Relaxed surfaces of Cu2Se3 (Fdd2)

Miller indices refer to the conventional cell with roughly a = 11.2 Å, b = 17.9 Å, c = 4.5 Å. A slab's termination, or an adsorbate's site, needn't be the most stable one. Unless it was free, the lattice is the bulk crystal's, which may come from another functional.

A (101) slab (24 Cu and 36 Se atoms), relaxed in r2SCAN+rVV10 with the first 26 atoms held:
60
Lattice="5.9427 0 0 0 17.8839 0 0 0 25.1982" pbc="T T F"
Se 4.201 5.831 10.475
Se 1.23 7.582 10.475
Se 4.697 0 10.91
Se 2.384 1.36 10.896
Cu 3.386 3.53 10.905
Cu 0.415 9.882 10.905
Se 5.356 12.053 10.896
Se 1.725 13.413 10.91
Cu 5.703 14.353 11.75
Cu 2.731 16.943 11.75
Se 3.503 14.773 12.389
Se 0.532 16.524 12.389
Cu 5.659 0.941 12.818
Se 4.658 3.111 12.81
Se 1.028 4.471 12.823
Se 3.999 8.942 12.823
Se 1.686 10.302 12.81
Cu 2.688 12.472 12.818
Cu 5.005 5.412 13.663
Cu 2.033 8.001 13.663
Se 2.805 5.831 14.302
Se 5.777 7.582 14.302
Se 0.988 1.36 14.723
Cu 1.99 3.53 14.732
Cu 4.962 9.882 14.732
Se 3.96 12.053 14.723
Se 3.662 0.967 6.878
Se 0.691 12.446 6.878
Se 5.889 0.04 7.087
Se 2.917 13.373 7.087
Cu 1.094 14.463 8.065
Cu 4.066 16.834 8.065
Cu 3.585 2.483 8.633
Cu 0.614 10.93 8.633
Se 5.903 3.088 8.887
Se 2.931 10.325 8.887
Se 4.909 14.812 8.903
Se 1.938 16.485 8.903
Cu 1.006 0.932 9.008
Se 2.579 4.649 8.969
Se 5.55 8.764 8.969
Cu 3.977 12.481 9.008
Cu 0.485 5.215 9.922
Cu 3.457 8.198 9.922
Se 0.869 13.488 14.945
Se 3.841 17.809 14.945
Cu 4.593 14.29 15.386
Cu 1.621 17.007 15.386
Cu 4.862 2.03 15.626
Cu 1.89 11.383 15.626
Se 2.375 14.885 16.129
Se 5.347 16.412 16.129
Se 3.121 3.101 16.713
Se 5.709 4.407 16.711
Se 2.738 9.006 16.711
Se 0.15 10.312 16.713
Cu 3.617 5.397 17.109
Cu 0.646 8.016 17.109
Se 1.402 5.919 17.839
Se 4.374 7.494 17.839

A (111) slab (12 Cu and 18 Se atoms), relaxed in r2SCAN+rVV10 with the first 10 atoms held:
30
Lattice="5.9427 0 0 0.6979 9.1443 0 0 0 24.4637" pbc="T T F"
Cu 2.508 1.407 10.812
Se 1.507 3.531 11.257
Se 3.819 4.858 11.555
Se 0.15 0.086 12.49
Cu 1.854 5.602 12.574
Se 3.78 1.419 12.762
Cu 4.825 8.135 13.115
Cu 4.782 3.539 13.225
Se 5.597 5.879 13.285
Se 2.626 7.591 13.652
Se 2.84 4.719 7.395
Se 5.071 5.628 7.808
Se 1.769 0.721 8.668
Cu 2.801 2.854 8.751
Se 5.117 2.243 8.878
Cu 3.223 6.458 8.967
Cu 6.143 4.342 9.468
Cu 6.34 9.102 9.493
Se 1.068 6.738 9.79
Se 4.142 8.408 9.931
Cu 0.999 0.536 14.635
Se 5.953 2.701 15.065
Se 2.809 4.13 15.494
Cu 3.861 1.953 15.776
Cu 0.587 4.853 16.042
Se 5.57 8.548 16.372
Se 2.195 0.625 16.632
Cu 3.482 7.475 16.568
Se 4.317 5.297 16.904
Se 1.26 6.823 17.152
